Relaxed structures from a DFT study of the etch step (*O)2TiF2 + H2O(g) → (*O)TiF2(OH) + *OH (H2O breaking the Ti-O back bond; once the site has reacted with 1 HF; Ti in place of the reacting Si atom; the site also has a dative bond to *OH) on α-cristobalite SiO2(101) with 4.9 single silanols per nm²

They can include metastable forms, forms that only their symmetry keeps from distorting, and reference structures, such as a clean host or a free molecule. Many lattices were held, and may come from another functional. Learned potentials proposed many of the starting structures, and made any amorphous part.

A slab (1 F, 15 H, 63 O, 31 Si and 1 Ti atoms), relaxed in r2SCAN+rVV10 with the first 40 atoms held:
111
Lattice="12.8567 0 0 -2.0524 12.6918 0 0 0 22.5" pbc="T T F"
H 7.08 2.814 6
H 3.353 5.987 6
H -0.375 9.16 6
H 8.755 12.333 6
H 1.73 0.184 6.474
H 10.859 3.357 6.474
H 7.132 6.53 6.474
H 3.405 9.703 6.474
O 5.86 1.102 7.332
O 2.133 4.275 7.332
O 11.262 7.448 7.332
O 7.535 10.621 7.332
Si 6.589 2.542 7.355
Si 2.862 5.715 7.355
Si -0.866 8.888 7.355
Si 8.264 12.061 7.355
Si 2.254 0.295 7.843
O 9.267 0.518 7.774
Si 11.383 3.467 7.843
O 5.539 3.691 7.774
Si 7.656 6.64 7.843
O 1.812 6.864 7.774
Si 3.929 9.813 7.843
O 10.941 10.037 7.774
O 0 2.816 7.898
O 9.129 5.989 7.898
O 5.402 9.162 7.898
O 1.675 12.335 7.898
Si 5.232 0.017 8.345
O 2.383 1.84 8.29
Si 1.505 3.19 8.345
O 11.512 5.013 8.29
Si 10.634 6.363 8.345
O 7.785 8.186 8.29
Si 6.907 9.536 8.345
O 4.058 11.358 8.29
O 7.806 2.577 8.414
O 4.078 5.75 8.414
O 0.351 8.923 8.414
O 9.481 12.096 8.414
Si 9.109 1.721 8.852
O 10.41 2.678 8.864
Si 5.378 4.891 8.854
O 6.68 5.848 8.865
Si 1.649 8.065 8.853
O 2.953 9.021 8.868
Si 10.777 11.237 8.85
O -0.773 12.188 8.867
O 5.246 0.62 9.845
O 1.545 3.857 9.812
O 10.677 7.021 9.815
O 6.899 10.155 9.839
O 5.196 4.297 10.346
O 1.44 7.494 10.349
O 10.539 10.664 10.34
O 8.946 1.157 10.359
O 0.167 2.149 11.221
O 9.151 5.398 11.191
Si 9.985 6.785 11.246
Si 4.491 0.417 11.254
Si 0.886 3.599 11.256
O 5.535 8.411 11.268
Si 6.257 9.859 11.29
O 1.666 11.683 11.251
O 3.452 1.636 11.488
O -0.172 4.774 11.585
O 8.994 8.011 11.575
O 5.19 11.015 11.691
Si 9.489 1.431 11.865
Si 5.681 4.463 11.884
Si 1.924 7.675 11.885
Si 11.049 10.847 11.865
O -0.36 10.153 12.035
O 10.945 0.784 12.098
O 7.171 3.875 12.104
O 3.393 7.051 12.089
O 9.623 3.011 12.178
O -1.612 12.406 12.244
Si 8.702 4.329 12.329
O 5.759 6.014 12.311
O 2.029 9.24 12.295
Si 1.16 10.599 12.344
Si 12.498 1.114 12.36
O 2.042 3.664 12.391
O 11.133 6.759 12.386
Si 4.937 7.402 12.399
O 7.422 9.939 12.411
O 5.56 0.483 12.474
Si 3.319 2.716 12.697
Si -0.403 5.893 12.737
O 4.65 3.625 12.811
O 0.871 6.886 12.831
Si 8.752 9.088 12.762
O 8.451 0.72 12.883
O 10.001 10.114 12.853
Ti 5.003 12.286 12.946
O -0.123 1.791 13.823
O 8.914 5.014 13.795
O 1.338 11.345 13.786
O 5.053 8.066 13.869
H 0.793 1.764 14.141
O 2.946 1.945 14.085
H 9.815 4.96 14.147
H 3.36 1.085 14.235
O -0.758 5.167 14.152
H 8.72 7.407 14.246
H 5.932 8.236 14.228
O 8.452 8.331 14.166
H -0.37 4.299 14.317
H 1.434 10.793 14.567
F 4.823 11.6 14.561

A slab (2 F, 16 H, 63 O, 31 Si and 1 Ti atoms), relaxed in r2SCAN+rVV10 with the first 40 atoms held:
113
Lattice="12.8567 0 0 -2.0524 12.6918 0 0 0 22.5" pbc="T T F"
H 7.08 2.814 6
H 3.353 5.987 6
H -0.375 9.16 6
H 8.755 12.333 6
H 1.73 0.184 6.474
H 10.859 3.357 6.474
H 7.132 6.53 6.474
H 3.405 9.703 6.474
O 5.86 1.102 7.332
O 2.133 4.275 7.332
O 11.262 7.448 7.332
O 7.535 10.621 7.332
Si 6.589 2.542 7.355
Si 2.862 5.715 7.355
Si -0.866 8.888 7.355
Si 8.264 12.061 7.355
Si 2.254 0.295 7.843
O 9.267 0.518 7.774
Si 11.383 3.467 7.843
O 5.539 3.691 7.774
Si 7.656 6.64 7.843
O 1.812 6.864 7.774
Si 3.929 9.813 7.843
O 10.941 10.037 7.774
O 0 2.816 7.898
O 9.129 5.989 7.898
O 5.402 9.162 7.898
O 1.675 12.335 7.898
Si 5.232 0.017 8.345
O 2.383 1.84 8.29
Si 1.505 3.19 8.345
O 11.512 5.013 8.29
Si 10.634 6.363 8.345
O 7.785 8.186 8.29
Si 6.907 9.536 8.345
O 4.058 11.358 8.29
O 7.806 2.577 8.414
O 4.078 5.75 8.414
O 0.351 8.923 8.414
O 9.481 12.096 8.414
Si 5.378 4.894 8.849
Si 9.104 1.717 8.853
O 10.408 2.669 8.869
O 6.678 5.852 8.864
Si 1.649 8.064 8.857
O 2.953 9.024 8.863
Si 10.778 11.238 8.85
O -0.772 12.19 8.864
O 5.293 0.608 9.85
O 1.558 3.847 9.818
O 10.639 7.031 9.814
O 6.937 10.165 9.827
O 8.887 1.099 10.343
O 5.196 4.304 10.339
O 10.54 10.685 10.345
O 1.46 7.502 10.357
H 5.45 11.96 10.756
O 0.135 2.17 11.207
O 1.673 11.709 11.241
Si 4.535 0.417 11.266
Si 0.895 3.598 11.264
O 9.172 5.433 11.262
Si 9.989 6.829 11.278
Si 6.293 9.977 11.291
O 5.4 8.64 11.364
O 3.543 1.676 11.505
O 5.341 11.325 11.482
O -0.128 4.798 11.601
O 9.002 8.058 11.627
Si 9.468 1.4 11.844
Si 5.707 4.545 11.858
Si 1.944 7.706 11.894
Si 11.077 10.874 11.86
O 10.932 0.743 12
O -0.335 10.18 12.005
O 9.606 2.987 12.08
O 7.169 3.909 12.086
O 3.414 7.08 12.109
O 5.805 6.12 12.195
O -1.583 12.441 12.24
Si 12.464 1.116 12.321
Si 8.713 4.314 12.345
O 2.058 9.274 12.28
O 2.037 3.591 12.416
O 11.18 6.807 12.368
Si 4.951 7.474 12.418
O 7.439 10.004 12.409
Si 1.179 10.625 12.355
O 5.613 0.431 12.469
Si 3.395 2.762 12.706
Si -0.377 5.927 12.745
O 4.658 3.761 12.816
O 0.902 6.914 12.844
Si 8.774 9.16 12.806
O 8.485 0.704 12.917
O 10.031 10.172 12.862
Ti 4.956 12.487 13.408
O -0.25 1.802 13.794
O 1.362 11.241 13.842
O 8.879 4.856 13.857
O 5.266 7.965 13.926
F 5.01 10.764 13.965
H 1.101 12.155 14.001
O 3.187 1.958 14.116
H 5.072 8.89 14.142
H 9.767 5.057 14.182
O -0.737 5.203 14.155
H 0.575 1.65 14.267
H -0.407 4.308 14.294
O 8.609 8.496 14.262
H 7.78 8.045 14.455
H 3.92 1.978 14.74
F 6.637 0.526 14.971

A slab (2 F, 16 H, 63 O, 31 Si and 1 Ti atoms), relaxed in r2SCAN+rVV10 with the first 40 atoms held:
113
Lattice="12.8567 0 0 -2.0524 12.6918 0 0 0 22.5" pbc="T T F"
H 7.08 2.814 6
H 3.353 5.987 6
H -0.375 9.16 6
H 8.755 12.333 6
H 1.73 0.184 6.474
H 10.859 3.357 6.474
H 7.132 6.53 6.474
H 3.405 9.703 6.474
O 5.86 1.102 7.332
O 2.133 4.275 7.332
O 11.262 7.448 7.332
O 7.535 10.621 7.332
Si 6.589 2.542 7.355
Si 2.862 5.715 7.355
Si -0.866 8.888 7.355
Si 8.264 12.061 7.355
Si 2.254 0.295 7.843
O 9.267 0.518 7.774
Si 11.383 3.467 7.843
O 5.539 3.691 7.774
Si 7.656 6.64 7.843
O 1.812 6.864 7.774
Si 3.929 9.813 7.843
O 10.941 10.037 7.774
O 0 2.816 7.898
O 9.129 5.989 7.898
O 5.402 9.162 7.898
O 1.675 12.335 7.898
Si 5.232 0.017 8.345
O 2.383 1.84 8.29
Si 1.505 3.19 8.345
O 11.512 5.013 8.29
Si 10.634 6.363 8.345
O 7.785 8.186 8.29
Si 6.907 9.536 8.345
O 4.058 11.358 8.29
O 7.806 2.577 8.414
O 4.078 5.75 8.414
O 0.351 8.923 8.414
O 9.481 12.096 8.414
Si 10.779 11.237 8.848
Si 9.106 1.718 8.855
O 10.408 2.671 8.869
Si 5.378 4.893 8.852
O 6.678 5.852 8.863
Si 1.648 8.064 8.853
O 2.952 9.024 8.864
O -0.772 12.19 8.863
O 1.551 3.873 9.804
O 10.636 7.032 9.814
O 6.938 10.163 9.829
O 5.279 0.604 9.854
O 8.913 1.1 10.349
O 5.195 4.307 10.342
O 1.45 7.492 10.348
O 10.555 10.663 10.337
H 5.477 11.979 10.756
O 0.151 2.198 11.205
Si 4.533 0.446 11.283
Si 0.887 3.638 11.25
O 9.153 5.452 11.266
Si 9.978 6.842 11.276
Si 6.287 9.983 11.29
O 1.674 11.734 11.284
O 5.387 8.65 11.365
O 3.549 1.707 11.52
O 5.343 11.339 11.474
O -0.154 4.825 11.577
O 8.997 8.079 11.618
Si 9.484 1.418 11.855
Si 5.694 4.549 11.867
Si 1.938 7.695 11.881
Si 11.078 10.885 11.852
O 10.954 0.789 12.048
O -0.338 10.181 12.038
O 9.596 3.007 12.081
O 7.159 3.919 12.098
O 3.407 7.071 12.096
O 5.8 6.128 12.193
O -1.575 12.454 12.183
Si 12.502 1.139 12.327
O 2.056 9.267 12.259
O 2.041 3.682 12.384
Si 8.701 4.33 12.351
O 11.165 6.826 12.373
Si 4.94 7.477 12.413
O 7.426 10.008 12.417
Si 1.182 10.622 12.355
O 5.622 0.465 12.477
Si 3.357 2.802 12.712
Si -0.393 5.94 12.736
O 4.644 3.773 12.825
O 0.89 6.924 12.841
Si 8.774 9.177 12.801
O 8.496 0.707 12.915
O 10.022 10.2 12.856
Ti 4.963 12.493 13.398
O -0.139 1.794 13.802
O 1.374 11.324 13.813
O 8.878 4.876 13.86
O 5.232 7.975 13.923
F 4.962 10.754 13.936
O 3.003 2.063 14.118
O -0.752 5.213 14.145
H 5.082 8.914 14.114
H 0.764 1.747 14.15
H 9.772 5.05 14.182
H -0.372 4.344 14.318
O 8.635 8.51 14.26
H 3.594 1.37 14.431
H 7.839 8.003 14.451
H 1.301 10.77 14.594
F 6.669 0.487 14.983

A slab (2 F, 18 H, 64 O, 31 Si and 1 Ti atoms), relaxed in r2SCAN+rVV10 with the first 40 atoms held:
116
Lattice="12.8567 0 0 -2.0524 12.6918 0 0 0 22.5" pbc="T T F"
H 7.08 2.814 6
H 3.353 5.987 6
H -0.375 9.16 6
H 8.755 12.333 6
H 1.73 0.184 6.474
H 10.859 3.357 6.474
H 7.132 6.53 6.474
H 3.405 9.703 6.474
O 5.86 1.102 7.332
O 2.133 4.275 7.332
O 11.262 7.448 7.332
O 7.535 10.621 7.332
Si 6.589 2.542 7.355
Si 2.862 5.715 7.355
Si -0.866 8.888 7.355
Si 8.264 12.061 7.355
Si 2.254 0.295 7.843
O 9.267 0.518 7.774
Si 11.383 3.467 7.843
O 5.539 3.691 7.774
Si 7.656 6.64 7.843
O 1.812 6.864 7.774
Si 3.929 9.813 7.843
O 10.941 10.037 7.774
O 0 2.816 7.898
O 9.129 5.989 7.898
O 5.402 9.162 7.898
O 1.675 12.335 7.898
Si 5.232 0.017 8.345
O 2.383 1.84 8.29
Si 1.505 3.19 8.345
O 11.512 5.013 8.29
Si 10.634 6.363 8.345
O 7.785 8.186 8.29
Si 6.907 9.536 8.345
O 4.058 11.358 8.29
O 7.806 2.577 8.414
O 4.078 5.75 8.414
O 0.351 8.923 8.414
O 9.481 12.096 8.414
Si 1.646 8.063 8.85
Si 9.106 1.718 8.851
O 10.407 2.672 8.867
Si 5.378 4.895 8.854
O 6.679 5.853 8.862
O 2.952 9.019 8.865
Si 10.78 11.237 8.851
O -0.774 12.193 8.863
O 1.54 3.857 9.811
O 10.652 7.031 9.813
O 6.935 10.168 9.83
O 5.281 0.61 9.853
O 8.92 1.093 10.342
O 1.42 7.469 10.331
O 10.572 10.668 10.346
O 5.196 4.333 10.354
H 5.55 12.012 10.883
O 0.064 2.228 11.218
Si 4.541 0.44 11.286
Si 0.859 3.639 11.251
O 9.119 5.491 11.26
Si 9.985 6.854 11.27
O 5.38 8.64 11.339
Si 6.295 9.963 11.293
O 1.683 11.728 11.271
O 3.551 1.7 11.527
O -0.156 4.849 11.57
O 9.028 8.108 11.602
O 5.395 11.331 11.559
Si 9.43 1.46 11.857
Si 5.676 4.57 11.886
Si 1.921 7.692 11.855
Si 11.078 10.919 11.865
O 9.592 3.052 12.027
O 3.387 7.051 12.044
O 10.883 0.802 12.14
O 7.144 3.948 12.127
O -0.336 10.246 12.096
O 5.783 6.147 12.245
O 2.059 9.264 12.192
O -1.622 12.496 12.177
Si 12.443 1.167 12.349
Si 8.689 4.36 12.342
O 2.009 3.653 12.389
O 11.155 6.825 12.382
Si 4.9 7.49 12.4
O 7.427 9.962 12.425
Si 1.207 10.626 12.371
O 5.628 0.459 12.482
Si 3.343 2.795 12.714
Si -0.393 5.951 12.739
O 4.616 3.786 12.826
O 0.884 6.939 12.841
Si 8.796 9.176 12.801
O 8.373 0.834 12.888
O 10.007 10.242 12.866
Ti 4.928 12.48 13.471
O -0.171 1.807 13.828
O 8.906 4.886 13.855
O 5.118 8.051 13.903
F 4.244 10.789 13.878
O 1.397 11.217 13.871
O 2.991 2.067 14.126
H 9.811 5.063 14.148
O -0.75 5.213 14.144
H 4.825 8.963 14.063
H 0.741 1.764 14.153
H 2.272 11.041 14.244
H -0.36 4.348 14.312
O 8.687 8.502 14.262
H 7.919 7.952 14.446
H 3.586 1.384 14.454
H 7.441 12.031 14.496
O 6.609 11.567 14.656
F 6.529 0.533 15.018
H 6.449 11.593 15.607

A slab (2 F, 18 H, 64 O, 31 Si and 1 Ti atoms), relaxed in r2SCAN+rVV10 with the first 40 atoms held:
116
Lattice="12.8567 0 0 -2.0524 12.6918 0 0 0 22.5" pbc="T T F"
H 7.08 2.814 6
H 3.353 5.987 6
H -0.375 9.16 6
H 8.755 12.333 6
H 1.73 0.184 6.474
H 10.859 3.357 6.474
H 7.132 6.53 6.474
H 3.405 9.703 6.474
O 5.86 1.102 7.332
O 2.133 4.275 7.332
O 11.262 7.448 7.332
O 7.535 10.621 7.332
Si 6.589 2.542 7.355
Si 2.862 5.715 7.355
Si -0.866 8.888 7.355
Si 8.264 12.061 7.355
Si 2.254 0.295 7.843
O 9.267 0.518 7.774
Si 11.383 3.467 7.843
O 5.539 3.691 7.774
Si 7.656 6.64 7.843
O 1.812 6.864 7.774
Si 3.929 9.813 7.843
O 10.941 10.037 7.774
O 0 2.816 7.898
O 9.129 5.989 7.898
O 5.402 9.162 7.898
O 1.675 12.335 7.898
Si 5.232 0.017 8.345
O 2.383 1.84 8.29
Si 1.505 3.19 8.345
O 11.512 5.013 8.29
Si 10.634 6.363 8.345
O 7.785 8.186 8.29
Si 6.907 9.536 8.345
O 4.058 11.358 8.29
O 7.806 2.577 8.414
O 4.078 5.75 8.414
O 0.351 8.923 8.414
O 9.481 12.096 8.414
Si 10.777 11.237 8.846
Si 9.104 1.719 8.853
O 10.41 2.669 8.868
Si 5.378 4.894 8.857
O 6.68 5.851 8.862
Si 1.644 8.062 8.851
O 2.954 9.017 8.867
O -0.773 12.187 8.865
O 1.567 3.855 9.811
O 10.694 7.038 9.805
O 6.932 10.162 9.842
O 5.284 0.593 9.853
O 1.406 7.468 10.33
O 10.513 10.662 10.327
O 8.916 1.136 10.364
O 5.204 4.336 10.361
H 5.07 11.681 11.048
O 0.199 2.129 11.196
O 9.201 5.413 11.183
Si 4.634 0.361 11.328
Si 0.938 3.568 11.263
Si 10.048 6.786 11.255
O 5.529 8.473 11.287
Si 6.361 9.85 11.315
O 1.796 11.633 11.296
O 3.61 1.581 11.629
O -0.122 4.728 11.622
O 9.055 8 11.621
Si 9.535 1.458 11.828
Si 1.948 7.632 11.847
Si -1.742 10.838 11.818
O 5.4 11.115 11.759
Si 5.725 4.511 11.89
O 3.426 6.994 11.948
O -0.299 10.135 11.878
O 10.974 0.769 12.054
O 9.674 3.034 12.083
O 7.211 3.902 12.061
O -1.556 12.397 12.196
Si 12.539 1.088 12.326
Si 8.742 4.339 12.308
O 5.813 6.066 12.332
O 2.08 9.186 12.261
Si 1.195 10.542 12.343
O 5.807 0.343 12.419
O 2.101 3.59 12.383
O 11.213 6.746 12.367
Si 4.925 7.413 12.378
O 7.505 9.865 12.45
Si 3.416 2.726 12.764
O 4.711 3.688 12.838
Si -0.346 5.866 12.756
O 0.947 6.832 12.835
Si 8.885 9.072 12.818
O 10.094 10.134 12.851
O 8.56 0.793 12.981
H 9.082 0.267 13.627
Ti 4.824 12.213 13.709
O -0.118 1.745 13.8
O 8.921 4.951 13.796
O 1.118 11.137 13.845
O 5.046 8.047 13.86
H 9.821 5.056 14.135
H 4.572 8.867 14.061
H 6.872 10.745 14.055
F 3.779 10.758 14.052
H 0.762 1.649 14.193
O 3.059 2.086 14.214
O -0.727 5.174 14.177
O 8.788 8.427 14.288
H 1.936 11.029 14.348
H -0.326 4.323 14.384
H 8.187 7.692 14.442
O 6.335 11.454 14.437
H 3.733 1.567 14.664
F 6.402 0.571 15.044

A slab (2 F, 18 H, 64 O, 31 Si and 1 Ti atoms), relaxed in r2SCAN+rVV10 with the first 40 atoms held:
116
Lattice="12.8567 0 0 -2.0524 12.6918 0 0 0 22.5" pbc="T T F"
H 7.08 2.814 6
H 3.353 5.987 6
H -0.375 9.16 6
H 8.755 12.333 6
H 1.73 0.184 6.474
H 10.859 3.357 6.474
H 7.132 6.53 6.474
H 3.405 9.703 6.474
O 5.86 1.102 7.332
O 2.133 4.275 7.332
O 11.262 7.448 7.332
O 7.535 10.621 7.332
Si 6.589 2.542 7.355
Si 2.862 5.715 7.355
Si -0.866 8.888 7.355
Si 8.264 12.061 7.355
Si 2.254 0.295 7.843
O 9.267 0.518 7.774
Si 11.383 3.467 7.843
O 5.539 3.691 7.774
Si 7.656 6.64 7.843
O 1.812 6.864 7.774
Si 3.929 9.813 7.843
O 10.941 10.037 7.774
O 0 2.816 7.898
O 9.129 5.989 7.898
O 5.402 9.162 7.898
O 1.675 12.335 7.898
Si 5.232 0.017 8.345
O 2.383 1.84 8.29
Si 1.505 3.19 8.345
O 11.512 5.013 8.29
Si 10.634 6.363 8.345
O 7.785 8.186 8.29
Si 6.907 9.536 8.345
O 4.058 11.358 8.29
O 7.806 2.577 8.414
O 4.078 5.75 8.414
O 0.351 8.923 8.414
O 9.481 12.096 8.414
Si 9.115 1.725 8.839
Si 1.647 8.06 8.843
Si 10.777 11.239 8.844
O 10.408 2.688 8.861
Si 5.377 4.892 8.853
O 6.681 5.845 8.866
O 2.948 9.02 8.87
O -0.772 12.189 8.865
O 1.539 3.868 9.803
O 10.643 7.011 9.825
O 6.902 10.141 9.842
O 5.26 0.589 9.879
O 8.995 1.123 10.321
O 5.176 4.3 10.342
O 1.413 7.435 10.313
O 10.557 10.659 10.334
O 0.17 2.145 11.206
Si 0.883 3.597 11.244
O 1.613 11.641 11.151
Si 4.487 0.353 11.276
O 9.182 5.385 11.266
Si 9.987 6.789 11.283
O 5.468 8.441 11.267
Si 6.22 9.88 11.292
O 3.497 1.603 11.557
O -0.179 4.758 11.592
O 8.998 8.011 11.636
O 5.119 11.006 11.669
Si 9.497 1.388 11.833
Si 1.929 7.605 11.833
Si 5.693 4.461 11.87
Si 11.038 10.858 11.861
H 5.493 11.889 11.88
O 3.396 6.984 12.023
O 10.961 0.767 12.121
O 7.17 3.843 12.051
O -0.387 10.12 12.078
O 9.61 2.96 12.18
O 2.036 9.19 12.182
Si 1.154 10.526 12.215
O -1.577 12.413 12.225
O 5.782 6.014 12.296
Si 12.514 1.115 12.354
O 2.058 3.661 12.353
Si 8.693 4.283 12.353
O 11.166 6.771 12.391
Si 4.929 7.381 12.372
O 7.391 9.916 12.408
O 5.421 0.232 12.62
O 8.371 0.58 12.647
Si 3.331 2.736 12.72
Si -0.396 5.878 12.747
O 4.674 3.627 12.818
O 0.894 6.859 12.825
Si 8.742 9.123 12.796
O 9.98 10.167 12.851
H 8.234 0.514 13.607
O 1.447 11.268 13.682
O -0.095 1.792 13.814
O 8.8 4.867 13.86
O 5.132 7.953 13.873
H 0.827 1.801 14.123
O 2.898 2.081 14.143
H 4.673 8.771 14.117
H 9.681 5.072 14.198
O -0.724 5.161 14.167
Ti 3.509 12.079 14.204
H -0.396 4.264 14.302
O 8.633 8.477 14.273
H 7.845 7.957 14.464
F 3.748 10.318 14.529
H 1.049 10.849 14.455
H 3.499 1.521 14.655
O 5.146 12.565 14.849
F 4.548 0.24 15.416
H 5.603 12.022 15.501

A slab (2 F, 18 H, 64 O, 31 Si and 1 Ti atoms), relaxed in r2SCAN+rVV10 with the first 40 atoms held:
116
Lattice="12.8567 0 0 -2.0524 12.6918 0 0 0 22.5" pbc="T T F"
H 7.08 2.814 6
H 3.353 5.987 6
H -0.375 9.16 6
H 8.755 12.333 6
H 1.73 0.184 6.474
H 10.859 3.357 6.474
H 7.132 6.53 6.474
H 3.405 9.703 6.474
O 5.86 1.102 7.332
O 2.133 4.275 7.332
O 11.262 7.448 7.332
O 7.535 10.621 7.332
Si 6.589 2.542 7.355
Si 2.862 5.715 7.355
Si -0.866 8.888 7.355
Si 8.264 12.061 7.355
Si 2.254 0.295 7.843
O 9.267 0.518 7.774
Si 11.383 3.467 7.843
O 5.539 3.691 7.774
Si 7.656 6.64 7.843
O 1.812 6.864 7.774
Si 3.929 9.813 7.843
O 10.941 10.037 7.774
O 0 2.816 7.898
O 9.129 5.989 7.898
O 5.402 9.162 7.898
O 1.675 12.335 7.898
Si 5.232 0.017 8.345
O 2.383 1.84 8.29
Si 1.505 3.19 8.345
O 11.512 5.013 8.29
Si 10.634 6.363 8.345
O 7.785 8.186 8.29
Si 6.907 9.536 8.345
O 4.058 11.358 8.29
O 7.806 2.577 8.414
O 4.078 5.75 8.414
O 0.351 8.923 8.414
O 9.481 12.096 8.414
Si 1.644 8.063 8.849
Si 10.781 11.238 8.85
Si 9.107 1.718 8.856
O 10.407 2.672 8.866
Si 5.378 4.896 8.855
O 6.679 5.853 8.861
O 2.953 9.016 8.865
O -0.773 12.193 8.863
O 1.541 3.852 9.812
O 10.669 7.035 9.809
O 6.941 10.155 9.838
O 5.279 0.601 9.855
O 1.391 7.473 10.327
O 10.571 10.67 10.345
O 8.924 1.111 10.354
O 5.193 4.346 10.359
H 5.529 11.989 10.908
O 0.057 2.211 11.208
Si 0.856 3.62 11.247
O 9.119 5.467 11.206
Si 4.54 0.418 11.289
Si 9.99 6.825 11.252
O 5.372 8.616 11.323
Si 6.288 9.939 11.295
O 1.677 11.706 11.265
O 3.549 1.679 11.529
O -0.164 4.828 11.564
O 9.02 8.07 11.589
O 5.406 11.306 11.587
Si 9.418 1.472 11.877
Si 5.663 4.573 11.896
Si 1.895 7.678 11.851
Si 11.066 10.919 11.868
O 3.362 7.03 12.005
O 9.592 3.064 12.061
O 7.139 3.965 12.131
O -0.352 10.242 12.106
O 10.869 0.808 12.168
O 2.039 9.246 12.209
O -1.641 12.491 12.197
Si 8.685 4.375 12.328
O 5.759 6.146 12.281
Si 12.433 1.17 12.358
O 2.005 3.634 12.384
O 11.14 6.792 12.383
Si 4.861 7.486 12.393
O 7.411 9.9 12.447
Si 1.195 10.617 12.377
O 5.624 0.425 12.481
Si 3.338 2.775 12.713
Si -0.404 5.92 12.739
O 4.609 3.77 12.824
O 0.866 6.917 12.84
Si 8.806 9.131 12.788
O 9.978 10.236 12.848
O 8.347 0.866 12.901
Ti 4.92 12.502 13.524
O -0.163 1.837 13.821
O 8.911 4.983 13.814
O 5.012 8.084 13.888
F 4.219 10.809 13.936
O 1.383 11.218 13.871
H 4.614 8.957 14.038
H 0.749 1.782 14.149
O 2.981 2.051 14.125
H 9.822 5.053 14.132
O -0.762 5.171 14.137
H 2.261 11.056 14.246
H 7.447 11.876 14.221
H -0.398 4.291 14.287
O 8.712 8.473 14.258
H 8.253 7.634 14.369
H 3.565 1.358 14.452
H 6.651 10.596 14.564
O 6.601 11.561 14.565
F 6.494 0.614 15.014

A slab (2 F, 18 H, 64 O, 31 Si and 1 Ti atoms), relaxed in r2SCAN+rVV10 with the first 40 atoms held:
116
Lattice="12.8567 0 0 -2.0524 12.6918 0 0 0 22.5" pbc="T T F"
H 7.08 2.814 6
H 3.353 5.987 6
H -0.375 9.16 6
H 8.755 12.333 6
H 1.73 0.184 6.474
H 10.859 3.357 6.474
H 7.132 6.53 6.474
H 3.405 9.703 6.474
O 5.86 1.102 7.332
O 2.133 4.275 7.332
O 11.262 7.448 7.332
O 7.535 10.621 7.332
Si 6.589 2.542 7.355
Si 2.862 5.715 7.355
Si -0.866 8.888 7.355
Si 8.264 12.061 7.355
Si 2.254 0.295 7.843
O 9.267 0.518 7.774
Si 11.383 3.467 7.843
O 5.539 3.691 7.774
Si 7.656 6.64 7.843
O 1.812 6.864 7.774
Si 3.929 9.813 7.843
O 10.941 10.037 7.774
O 0 2.816 7.898
O 9.129 5.989 7.898
O 5.402 9.162 7.898
O 1.675 12.335 7.898
Si 5.232 0.017 8.345
O 2.383 1.84 8.29
Si 1.505 3.19 8.345
O 11.512 5.013 8.29
Si 10.634 6.363 8.345
O 7.785 8.186 8.29
Si 6.907 9.536 8.345
O 4.058 11.358 8.29
O 7.806 2.577 8.414
O 4.078 5.75 8.414
O 0.351 8.923 8.414
O 9.481 12.096 8.414
Si 5.379 4.893 8.85
Si 10.776 11.238 8.849
Si 9.105 1.717 8.859
O 10.407 2.672 8.867
O 6.677 5.854 8.862
Si 1.652 8.063 8.858
O 2.954 9.024 8.863
O -0.773 12.187 8.865
O 5.268 0.624 9.844
O 1.528 3.863 9.808
O 10.678 7.029 9.811
O 6.917 10.175 9.831
O 5.206 4.303 10.341
O 10.52 10.671 10.337
O 8.911 1.114 10.356
O 1.492 7.478 10.355
H 5.418 12.004 10.947
O 0.085 2.217 11.228
Si 0.848 3.644 11.25
O 9.12 5.448 11.201
Si 9.973 6.819 11.238
Si 4.527 0.489 11.281
Si 6.256 9.982 11.284
O 1.695 11.765 11.304
O 5.408 8.619 11.351
O 3.501 1.732 11.489
O 8.985 8.064 11.535
O -0.181 4.851 11.56
O 5.302 11.287 11.59
Si 11.052 10.898 11.85
Si 9.424 1.438 11.882
Si 5.673 4.55 11.873
Si 1.925 7.738 11.901
O -0.355 10.231 12.004
O 10.89 0.801 12.119
O 9.585 3.034 12.091
O 7.146 3.951 12.149
O 5.778 6.132 12.191
O 3.391 7.137 12.219
O 2.028 9.31 12.22
O -1.651 12.464 12.203
Si 8.695 4.357 12.331
Si 12.443 1.158 12.358
O 2 3.7 12.385
O 11.108 6.814 12.39
Si 4.943 7.492 12.439
O 7.436 10.008 12.403
Si 1.156 10.663 12.376
O 5.626 0.615 12.452
Si 3.319 2.811 12.696
Si -0.414 5.956 12.726
Si 8.77 9.129 12.727
O 4.606 3.786 12.816
O 0.847 6.96 12.829
O 10.009 10.153 12.847
O 8.384 0.785 12.905
Ti 4.833 12.633 13.574
O -0.162 1.813 13.827
O 8.964 4.995 13.804
O 5.264 8.071 13.926
H 6.976 11.068 13.91
O 1.196 11.256 13.88
F 3.826 11.13 14.011
O 2.957 2.076 14.102
H 9.877 4.939 14.126
O -0.774 5.216 14.132
O 8.409 8.384 14.128
H 0.748 1.754 14.156
H 6.159 7.893 14.247
H -0.335 4.379 14.328
H 8.878 7.571 14.347
H 2.093 11.206 14.256
H 3.533 1.373 14.42
O 6.238 11.299 14.501
H 5.768 10.466 14.667
F 6.55 0.879 15.021
